Relaxed point defects in Zn3Si8N10 (P21/m)

Each is one defect in a periodic cell, named by the atoms that it adds and removes. Nearby atoms may have rearranged, and its site needn't be the most stable one. Unless it was free, the lattice is the bulk crystal's, which may come from another functional.

One N vacancy (N79Si64Zn24, net moment 1 μB), relaxed in r2SCAN:
167
Lattice="-10.7144 0 -0.03 16.015 0 9.6128 0 21.0074 0" pbc="T T T"
N -10.122 3.533 0.041
Zn -0.748 5.252 0.026
N -10.122 6.971 0.041
Zn -5.385 10.533 0.017
Zn -5.385 20.978 0.017
N -7.445 2.521 0.061
N -2.044 2.565 0.085
N -4.789 3.459 0.108
N -4.789 7.044 0.108
N -2.044 7.939 0.085
N -7.445 7.983 0.061
Zn 0.033 0.013 0.156
Zn 0.033 10.49 0.156
N -7.859 5.252 0.394
N -2.586 5.252 0.532
Si -8.488 3.738 0.739
Si -8.488 6.766 0.739
Si -5.877 2.174 0.771
Si -0.473 2.296 0.826
Si -3.168 3.687 0.81
Zn -5.93 5.252 0.755
Si -3.168 6.817 0.81
Si -0.473 8.208 0.826
Si -5.877 8.329 0.771
Si -3.166 12.652 1.611
Si 2.17 12.664 1.629
Si -5.856 14.197 1.639
Si -5.856 17.315 1.639
Si 2.17 18.848 1.629
Si -3.166 18.859 1.611
Si -0.509 14.203 1.652
Si -0.509 17.308 1.652
N -5.433 15.756 2.088
N -0.075 15.756 2.092
Zn -2.505 0.043 2.3
Zn -2.505 10.461 2.3
N -4.727 13.036 2.302
N 0.623 13.066 2.327
N -2.026 13.737 2.327
N 3.341 13.717 2.342
N -2.026 17.774 2.327
N 3.341 17.794 2.342
N 0.623 18.445 2.327
N -4.727 18.475 2.302
Zn 2.532 0.073 2.358
Zn 2.532 10.431 2.358
N -6.047 2.554 2.465
N -0.667 2.908 2.451
N -3.395 3.227 2.458
N 2 3.418 2.459
N 2 7.086 2.459
N -3.395 7.277 2.458
N -0.667 7.596 2.451
N -6.047 7.949 2.465
N -5.339 5.252 2.667
Si -2.139 2.253 3.14
Si -4.912 3.698 3.121
Si -4.912 6.805 3.121
Si -2.139 8.251 3.14
Si 3.082 2.234 3.162
Si 0.519 3.964 3.17
Si 0.519 6.54 3.17
Si 3.082 8.27 3.162
Si 0.466 12.706 4.024
Si 5.829 12.703 4.038
Si -2.24 14.208 3.981
Si 3.121 14.204 3.993
Zn 0.562 15.756 3.988
Zn 5.918 15.756 4.016
Si -2.24 17.304 3.981
Si 3.121 17.307 3.993
Si 0.466 18.805 4.024
Si 5.829 18.808 4.038
N -2.847 15.756 4.25
N 2.513 15.756 4.249
Zn -0.014 0.021 4.742
Zn -0.014 10.482 4.742
N 2.042 13.034 4.714
N 7.398 13.038 4.732
N -0.607 13.998 4.684
N 4.754 13.997 4.698
N -0.607 17.513 4.684
N 4.754 17.514 4.698
N 2.042 18.477 4.714
N 7.398 18.473 4.732
Zn 5.336 10.511 4.809
Zn 5.336 21 4.809
N -2.091 2.537 4.851
N 3.23 2.545 4.875
N 5.89 3.516 4.909
N 0.544 3.581 4.906
N 0.544 6.923 4.906
N 5.89 6.988 4.909
N -2.091 7.967 4.851
N 3.23 7.958 4.875
N 2.813 5.252 5.349
N 8.158 5.252 5.296
Si -0.503 2.225 5.528
Si 4.813 2.197 5.546
Si -0.503 8.279 5.528
Si 4.813 8.307 5.546
Si 2.183 3.718 5.621
Si 7.545 3.704 5.576
Zn 4.749 5.252 5.592
Si 2.183 6.785 5.621
Si 7.545 6.8 5.576
Zn -0.642 5.252 5.709
Si 2.144 12.688 6.417
Si 7.497 12.678 6.433
Si 2.144 18.823 6.417
Si 7.497 18.833 6.433
Si 4.823 14.204 6.453
Si 10.173 14.205 6.466
Si 4.823 17.307 6.453
Si 10.173 17.306 6.466
N 5.28 15.756 6.888
N 10.622 15.756 6.906
N 5.935 13.04 7.13
N 11.301 13.06 7.138
N 3.296 13.765 7.123
N 8.651 13.754 7.143
N 3.296 17.746 7.123
N 8.651 17.757 7.143
N 5.935 18.471 7.13
N 11.301 18.451 7.138
N 7.355 3.259 7.236
N 7.355 7.245 7.236
Zn 2.64 10.522 7.209
Zn 7.994 10.51 7.194
Zn 2.64 20.989 7.209
Zn 7.994 21.001 7.194
N 4.684 2.553 7.253
N 10.049 2.564 7.267
N 1.981 3.249 7.272
N 1.981 7.254 7.272
N 10.049 7.94 7.267
N 4.684 7.951 7.253
N 5.326 5.252 7.565
N 10.724 5.252 7.59
Si 5.842 3.662 7.897
Si 5.842 6.841 7.897
Si 3.136 2.159 7.973
Si 8.497 2.16 7.96
Si 11.17 3.685 7.977
Si 11.17 6.818 7.977
Si 3.136 8.345 7.973
Si 8.497 8.344 7.96
Si 5.795 12.687 8.835
Si 11.153 12.712 8.838
Si 8.446 14.211 8.801
Si 13.806 14.21 8.815
Zn 5.89 15.756 8.792
Zn 11.25 15.756 8.803
Si 8.446 17.3 8.801
Si 13.806 17.301 8.815
Si 5.795 18.825 8.835
Si 11.153 18.799 8.838
N 7.836 15.756 9.084
N 13.197 15.756 9.101
N 7.376 13.027 9.511
N 12.734 13.024 9.522
N 10.085 14.005 9.499
N 15.44 13.993 9.513
N 10.085 17.506 9.499
N 15.44 17.519 9.513
N 7.376 18.485 9.511
N 12.734 18.487 9.522
